Relaxed point defects in FeNbScAl3 (R3m)

Each is one defect in a periodic cell, named by the atoms that it adds and removes. Nearby atoms may have rearranged, and its site needn't be the most stable one. Unless it was free, the lattice is the bulk crystal's, which may come from another functional.

One Sc vacancy (Al24Fe8Nb8Sc7, net moment 25.2 μB), relaxed in r2SCAN:
47
Lattice="-5.223 3.0155 8.1945 -5.223 -3.0155 -8.1945 0 -6.031 8.1945" pbc="T T T"
Fe -5.223 -3.015 -8.183
Al -5.223 -4.511 -6.131
Al -6.518 -2.268 -6.131
Al -3.928 -2.268 -6.131
Nb -5.223 -3.015 -3.446
Al -5.223 -7.527 -2.03
Al -9.13 -0.76 -2.03
Al -1.316 -0.76 -2.03
Fe -7.826 -4.518 0.004
Fe -2.62 -4.518 0.004
Fe -5.223 -0.01 0.004
Nb -5.223 -5.918 0.439
Nb -7.737 -1.564 0.439
Nb -2.709 -1.564 0.439
Al -7.829 -6.015 2.061
Al -2.617 -6.015 2.061
Al -9.123 -3.772 2.061
Al -6.535 -3.773 2.059
Al -3.911 -3.773 2.059
Al -1.323 -3.772 2.061
Al -5.223 -1.501 2.059
Al -6.517 0.741 2.061
Al -3.928 0.741 2.061
Sc -5.223 -6.032 3.569
Sc -7.835 -1.507 3.569
Sc -2.611 -1.507 3.569
Fe -5.223 -3.015 4.097
Nb -7.826 -4.519 4.569
Nb -2.62 -4.519 4.569
Nb -5.223 -0.009 4.569
Al -6.549 -6.769 6.136
Al -3.897 -6.769 6.136
Al -5.223 -4.506 6.146
Al -9.136 -2.287 6.136
Al -6.514 -2.27 6.146
Al -3.932 -2.27 6.146
Al -1.31 -2.287 6.136
Al -7.81 0.009 6.136
Al -2.635 0.009 6.136
Sc -7.829 -4.52 7.679
Sc -2.617 -4.52 7.679
Sc -5.223 -0.007 7.679
Nb -5.223 -3.015 8.663
Sc -5.223 -3.015 11.765
Fe -7.817 -4.513 12.293
Fe -2.629 -4.513 12.293
Fe -5.223 -0.02 12.293

One Nb vacancy (Al24Fe8Nb7Sc8, net moment 27.8 μB), relaxed in r2SCAN:
47
Lattice="-5.223 3.0155 8.1945 -5.223 -3.0155 -8.1945 0 -6.031 8.1945" pbc="T T T"
Fe -5.223 -3.015 -8.185
Al -5.223 -7.54 -2.011
Al -9.141 -0.753 -2.011
Al -1.305 -0.753 -2.011
Sc -5.223 -3.015 -0.616
Fe -7.821 -4.515 -0.004
Fe -2.625 -4.515 -0.004
Fe -5.223 -0.015 -0.004
Nb -5.223 -6.039 0.477
Nb -7.841 -1.504 0.477
Nb -2.604 -1.504 0.477
Al -7.817 -6.015 2.044
Al -2.629 -6.015 2.044
Al -9.118 -3.762 2.044
Al -1.328 -3.762 2.044
Al -6.524 0.731 2.044
Al -3.922 0.731 2.044
Al -6.533 -3.772 2.051
Al -3.913 -3.772 2.051
Al -5.223 -1.502 2.051
Sc -5.223 -6.072 3.607
Sc -7.87 -1.487 3.607
Sc -2.576 -1.487 3.607
Fe -5.223 -3.015 4.089
Nb -7.859 -4.537 4.57
Nb -2.587 -4.537 4.57
Nb -5.223 0.028 4.57
Al -5.223 -4.512 6.14
Al -6.519 -2.267 6.14
Al -3.927 -2.267 6.14
Al -6.578 -6.75 6.173
Al -3.868 -6.75 6.173
Al -9.134 -2.321 6.173
Al -1.312 -2.321 6.173
Al -7.78 0.025 6.173
Al -2.666 0.025 6.173
Sc -7.824 -4.517 7.675
Sc -2.622 -4.517 7.675
Sc -5.223 -0.012 7.675
Nb -5.223 -3.015 8.69
Al -9.136 -5.275 10.205
Al -1.309 -5.275 10.205
Al -5.223 1.503 10.205
Sc -5.223 -3.015 11.777
Fe -7.764 -4.482 12.294
Fe -2.682 -4.482 12.294
Fe -5.223 -0.082 12.294

One Fe vacancy (Al24Fe7Nb8Sc8, net moment 28.8 μB), relaxed in r2SCAN:
47
Lattice="-5.223 3.0155 8.1945 -5.223 -3.0155 -8.1945 0 -6.031 8.1945" pbc="T T T"
Fe -5.223 -6.03 -4.096
Fe -7.833 -1.508 -4.096
Fe -2.612 -1.508 -4.096
Nb -5.223 -3.015 -3.65
Al -5.223 -7.526 -2.023
Al -9.13 -0.76 -2.023
Al -1.316 -0.76 -2.023
Sc -5.223 -3.015 -0.526
Fe -7.827 -4.519 -0.001
Fe -2.619 -4.519 -0.001
Fe -5.223 -0.009 -0.001
Nb -5.223 -5.961 0.511
Nb -7.774 -1.543 0.511
Nb -2.672 -1.543 0.511
Al -7.836 -6.021 2.05
Al -2.61 -6.021 2.05
Al -9.132 -3.776 2.05
Al -1.314 -3.776 2.05
Al -6.519 0.75 2.05
Al -3.927 0.75 2.05
Al -6.542 -3.777 2.065
Al -3.904 -3.777 2.065
Al -5.223 -1.492 2.065
Sc -5.223 -6.05 3.57
Sc -7.851 -1.498 3.57
Sc -2.595 -1.498 3.57
Fe -5.223 -3.015 4.093
Nb -7.853 -4.534 4.584
Nb -2.593 -4.534 4.584
Nb -5.223 0.022 4.584
Al -5.223 -4.511 6.146
Al -6.518 -2.268 6.146
Al -3.928 -2.268 6.146
Al -6.55 -6.78 6.151
Al -3.896 -6.78 6.151
Al -9.147 -2.282 6.151
Al -1.299 -2.282 6.151
Al -7.82 0.016 6.151
Al -2.626 0.016 6.151
Sc -7.806 -4.507 7.676
Sc -2.64 -4.507 7.676
Sc -5.223 -0.033 7.676
Nb -5.223 -3.015 8.687
Al -9.152 -5.284 10.203
Al -1.294 -5.284 10.203
Al -5.223 1.521 10.203
Sc -5.223 -3.015 11.805

One Al vacancy (Al23Fe8Nb8Sc8, net moment 20.6 μB), relaxed in r2SCAN:
47
Lattice="-5.223 3.0155 8.1945 -5.223 -3.0155 -8.1945 0 -6.031 8.1945" pbc="T T T"
Al -6.51 -2.261 -6.142
Fe -7.783 -1.506 -4.078
Nb -5.256 -3.093 -3.647
Al -2.705 -2.933 -2.067
Al -5.217 -7.53 -2.036
Al -6.518 -5.283 -2.022
Al -3.922 -5.286 -2.036
Al -7.832 -3.003 -2.041
Al -9.131 -0.756 -2.049
Al -6.482 -0.772 -2.025
Sc -5.242 -3.054 -0.516
Fe -2.614 -4.493 -0.008
Fe -5.128 -0.055 -0.015
Fe -0.028 -0.013 -0.008
Nb -5.214 -6.036 0.482
Nb -7.823 -1.52 0.464
Nb -2.647 -1.487 0.493
Al -10.434 -1.501 2.047
Al -9.146 0.744 2.03
Al -6.513 0.745 2.05
Al -7.828 -6.018 2.071
Al -9.129 -3.776 2.068
Al -6.537 -3.782 2.071
Al -3.909 -3.786 2.052
Al -5.231 -1.503 2.087
Al -3.925 0.758 2.087
Sc -5.205 -6.041 3.592
Sc -7.822 -1.502 3.58
Sc -2.612 -1.508 3.56
Fe -2.669 -7.505 4.11
Fe -5.198 -3.061 4.117
Fe -0.016 -3.006 4.101
Nb -2.561 -4.456 4.548
Nb -7.825 -4.529 4.57
Nb -5.217 -0.003 4.585
Al -1.424 -6.746 6.128
Al -6.522 -2.268 6.145
Al -5.184 -4.554 6.169
Al -3.927 -2.27 6.154
Sc -7.832 -4.525 7.662
Sc -2.588 -4.487 7.679
Sc -5.245 0.013 7.659
Fe -2.618 -1.504 8.206
Nb -5.206 -3.019 8.659
Al -7.829 -3.005 10.225
Al -6.529 -0.768 10.241
Sc -5.222 -3.029 11.774
